Relaxed structures: Pmc21 AlInN2(110) [wurtzite (10-10)] on C2/c BiVO4(11-1)

2 cells of AlInN2(110) on 2 of BiVO4(11-1), with [001] along [101]; the film is strained by −4.7% and −4.7% in the plane and +4.1% along its normal. The learned potential PET-MAD placed the film on the substrate, for up to three pairs of terminations. DFT then relaxed up to 6 Å on each side of the interface, with the rest of the substrate held and the rest of the film rigid, and the same atoms of each slab alone.

The interface (28 Al, 16 Bi, 28 In, 56 N, 64 O and 16 V atoms), relaxed in r2SCAN+rVV10:
208
Lattice="5.1177 0 0 -0.0016 12.6431 0 0 0 51.84" pbc="T T F"
O 0.85 4.453 6.78
O 3.408 10.774 6.78
Bi 5.084 0.012 7.001
Bi 2.524 6.333 7.001
O 4.489 2.168 7.183
O 1.929 8.49 7.183
O 1.833 1.114 7.638
O 4.391 7.436 7.638
V 5.01 3.641 7.849
V 2.45 9.962 7.849
O 3.582 4.681 8.136
O 1.023 11.002 8.136
O 1.437 6.241 8.851
O 3.995 12.562 8.851
V 2.586 0.969 9.137
V 0.026 7.29 9.137
O 0.704 3.413 9.393
O 3.262 9.735 9.393
O 3.255 2.368 9.907
O 0.695 8.69 9.907
O 1.401 0.374 10.169
Bi 2.519 4.568 10.239
O 3.959 6.695 10.169
Bi 5.077 10.89 10.239
Bi 5.099 2.014 11.472
Bi 2.539 8.335 11.472
O 1.248 6.221 11.61
O 3.806 12.543 11.61
O 4.398 4.277 11.823
O 1.838 10.598 11.823
O 1.839 3.327 12.243
O 4.397 9.649 12.243
V 0.003 5.631 12.621
V 2.561 11.953 12.621
O 1.292 0.441 12.9
O 3.85 6.762 12.9
O 3.833 1.874 13.502
O 1.273 8.196 13.502
V 2.562 3.005 13.781
V 0.002 9.327 13.781
O 0.726 5.309 14.16
O 3.284 11.631 14.16
O 3.285 4.359 14.58
O 0.725 10.681 14.58
O 1.291 2.45 14.806
O 3.849 8.772 14.806
Bi 0.003 0.347 14.956
Bi 2.561 6.668 14.956
Bi 0.002 4.034 16.121
Bi 2.56 10.355 16.121
O 3.832 1.93 16.271
O 1.272 8.252 16.271
O 1.838 0.021 16.497
O 4.396 6.343 16.497
O 1.837 5.393 16.917
O 4.395 11.714 16.917
V 2.561 1.375 17.295
V 0.001 7.697 17.295
O 1.29 2.506 17.575
O 3.848 8.828 17.575
O 3.831 3.94 18.177
O 1.271 10.261 18.177
V 2.56 5.071 18.456
V 0 11.393 18.456
O 3.284 1.054 18.834
O 0.724 7.375 18.834
O 0.664 0.104 19.245
O 3.26 6.359 19.348
O 1.276 4.473 19.431
O 3.834 10.812 19.469
Bi 0.07 2.47 19.626
Bi 2.607 8.814 19.584
Bi 2.507 12.443 20.828
Bi 0.171 6.074 20.858
O 1.286 10.36 20.885
O 1.843 2.175 21.122
O 4.366 8.51 21.112
O 4.162 3.956 21.199
O 4.091 1.242 21.787
V 5.013 9.932 21.839
V 2.785 3.31 22.055
O 1.731 4.596 22.055
O 2.102 7.199 22.109
O 3.804 11.102 22.174
O 1.105 12.361 22.864
O 4.667 6.444 22.977
V 4.867 0.748 23.251
V 3.166 7.134 23.389
O 0.505 9.523 23.361
O 0.398 2.139 23.772
O 2.982 3.236 23.869
O 3.267 8.653 24.18
Bi 1.049 4.514 24.44
Bi 1.853 10.828 24.414
O 3.745 0.221 24.562
O 2.829 6.038 24.785
In 3.816 2.771 25.864
In 4.077 9.092 26.07
N 0.8 3.042 26.218
N 1.023 9.327 26.196
N 0.803 12.083 26.16
N 0.499 5.768 26.291
Al 4.108 12.374 26.259
Al 3.802 5.957 26.368
N 3.307 10.859 26.978
In 1.405 1.22 27.12
N 3.112 4.422 27.08
In 1.359 7.495 27.148
N 3.554 1.189 27.305
Al 1.279 4.426 27.335
Al 1.457 10.749 27.277
N 3.485 7.488 27.372
In 3.904 4.33 29.041
In 3.98 10.679 29.02
N 0.917 4.45 29.141
N 1.003 10.776 29.079
N 0.73 1.056 29.16
Al 4.005 1.208 29.17
N 0.704 7.385 29.194
Al 3.983 7.515 29.206
N 3.251 6.048 30.044
N 3.287 12.377 30.022
Al 1.413 5.957 30.121
Al 1.446 12.28 30.103
In 1.394 2.715 30.255
N 3.541 2.663 30.311
In 1.407 9.046 30.25
N 3.554 9.017 30.3
In 3.97 5.886 32.008
N 0.989 5.961 31.964
In 3.969 12.208 32.008
N 0.988 12.283 31.964
N 0.706 2.611 32.23
Al 3.99 2.731 32.176
N 0.705 8.933 32.23
Al 3.989 9.052 32.176
N 3.265 1.253 33.011
N 3.264 7.575 33.011
Al 1.431 1.134 33.064
Al 1.43 7.456 33.064
In 1.412 4.301 33.232
In 1.411 10.622 33.232
N 3.55 4.227 33.275
N 3.549 10.549 33.275
N 0.99 1.192 34.935
N 0.989 7.514 34.935
In 3.971 1.117 34.979
In 3.97 7.439 34.979
Al 3.989 4.284 35.148
Al 3.989 10.605 35.148
N 0.706 4.164 35.202
N 0.705 10.485 35.202
Al 1.431 2.687 36.036
N 3.265 2.806 35.982
Al 1.43 9.009 36.036
N 3.264 9.128 35.982
N 3.55 5.78 36.247
In 1.411 5.854 36.203
N 3.549 12.102 36.247
In 1.411 12.175 36.203
N 0.99 2.745 37.907
N 0.989 9.067 37.907
In 3.97 2.67 37.951
In 3.97 8.992 37.951
Al 3.989 5.837 38.119
Al 3.988 12.158 38.119
N 0.706 5.717 38.173
N 0.705 12.038 38.173
Al 1.431 4.24 39.008
N 3.265 4.359 38.954
Al 1.43 10.561 39.008
N 3.264 10.68 38.954
N 3.551 1.011 39.218
In 1.412 1.085 39.175
N 3.55 7.333 39.218
In 1.411 7.406 39.175
In 3.946 4.183 40.938
N 0.969 4.265 40.861
In 3.945 10.505 40.938
N 0.968 10.587 40.861
N 0.707 0.906 41.143
Al 3.984 1.018 41.088
N 0.706 7.227 41.143
Al 3.983 7.34 41.088
Al 1.44 5.74 41.929
N 3.268 5.878 41.944
Al 1.439 12.062 41.929
N 3.267 12.2 41.944
In 1.403 2.616 42.111
In 1.403 8.937 42.111
N 3.543 2.498 42.183
N 3.542 8.819 42.183
N 0.94 5.725 43.792
N 0.939 12.046 43.792
In 3.935 5.739 43.973
In 3.935 12.061 43.973
N 0.673 2.421 44.136
Al 3.942 2.507 44.117
N 0.672 8.743 44.136
Al 3.942 8.829 44.117
Al 1.54 0.924 44.59
Al 1.539 7.246 44.59
N 3.235 1.077 44.984
N 3.234 7.398 44.984
N 3.549 4.028 45.08
In 1.49 4.091 45.065
N 3.548 10.349 45.08
In 1.489 10.413 45.065

The strained slab of Pmc21 AlInN2(110) [wurtzite (10-10)] alone (28 Al, 28 In and 56 N atoms), relaxed in r2SCAN+rVV10:
112
Lattice="5.1177 0 0 -0.0016 12.6431 0 0 0 32" pbc="T T F"
N 0.991 2.935 6.498
In 4.049 2.874 6.5
In 4.048 9.196 6.5
N 0.991 9.256 6.498
N 0.669 5.884 6.586
N 0.668 12.205 6.586
Al 4.095 6.038 6.997
Al 4.094 12.36 6.997
Al 1.38 4.457 7.454
N 3.227 4.535 7.452
Al 1.379 10.778 7.454
N 3.227 10.856 7.452
In 1.38 1.221 7.606
In 1.38 7.542 7.606
N 3.506 1.246 7.795
N 3.505 7.567 7.795
N 0.978 4.465 9.399
N 0.978 10.787 9.399
In 3.957 4.35 9.468
In 3.957 10.672 9.468
N 0.702 1.081 9.645
N 0.702 7.403 9.645
Al 3.993 1.228 9.657
Al 3.992 7.549 9.657
N 3.26 6.059 10.444
N 3.259 12.381 10.444
Al 1.419 5.944 10.496
Al 1.418 12.266 10.496
In 1.384 2.776 10.649
In 1.383 9.097 10.649
N 3.529 2.704 10.733
N 3.528 9.025 10.733
In 3.967 5.881 12.416
N 0.986 5.956 12.372
In 3.966 12.203 12.416
N 0.985 12.278 12.372
N 0.703 2.606 12.639
Al 3.987 2.726 12.585
N 0.702 8.928 12.639
Al 3.986 9.047 12.585
N 3.262 1.248 13.419
N 3.261 7.57 13.419
Al 1.428 1.129 13.473
Al 1.427 7.451 13.473
In 1.409 4.296 13.64
In 1.408 10.617 13.64
N 3.547 4.222 13.684
N 3.546 10.544 13.684
N 0.987 1.187 15.344
N 0.986 7.509 15.344
In 3.968 1.112 15.388
In 3.967 7.434 15.388
N 0.703 4.159 15.61
Al 3.986 4.279 15.556
N 0.702 10.48 15.61
Al 3.986 10.6 15.556
Al 1.428 2.682 16.444
N 3.262 2.801 16.391
Al 1.427 9.004 16.444
N 3.261 9.123 16.391
In 1.409 5.849 16.612
In 1.408 12.17 16.612
N 3.547 5.775 16.655
N 3.546 12.097 16.655
N 0.986 2.74 18.316
N 0.986 9.062 18.316
In 3.967 2.665 18.359
In 3.967 8.987 18.359
Al 3.986 5.832 18.528
Al 3.985 12.153 18.528
N 0.703 5.712 18.582
N 0.702 12.033 18.582
Al 1.428 4.235 19.416
N 3.262 4.354 19.363
Al 1.427 10.556 19.416
N 3.261 10.675 19.363
N 3.547 1.006 19.627
In 1.409 1.08 19.584
N 3.547 7.328 19.627
In 1.408 7.401 19.584
In 3.943 4.178 21.346
N 0.966 4.26 21.27
In 3.942 10.5 21.346
N 0.965 10.582 21.27
Al 3.981 1.013 21.497
Al 3.98 7.335 21.497
N 0.704 0.901 21.552
N 0.703 7.222 21.552
Al 1.437 5.735 22.338
Al 1.436 12.057 22.338
N 3.265 5.873 22.352
N 3.264 12.195 22.352
In 1.4 2.611 22.52
In 1.4 8.932 22.52
N 3.54 2.493 22.591
N 3.539 8.814 22.591
N 0.937 5.72 24.2
N 0.936 12.041 24.2
In 3.932 5.734 24.381
In 3.932 12.056 24.381
N 0.67 2.416 24.544
Al 3.939 2.502 24.526
N 0.669 8.738 24.544
Al 3.939 8.823 24.526
Al 1.537 0.919 24.999
Al 1.536 7.241 24.999
N 3.232 1.072 25.393
N 3.231 7.393 25.393
N 3.546 4.023 25.489
In 1.487 4.086 25.473
N 3.545 10.344 25.489
In 1.486 10.408 25.473
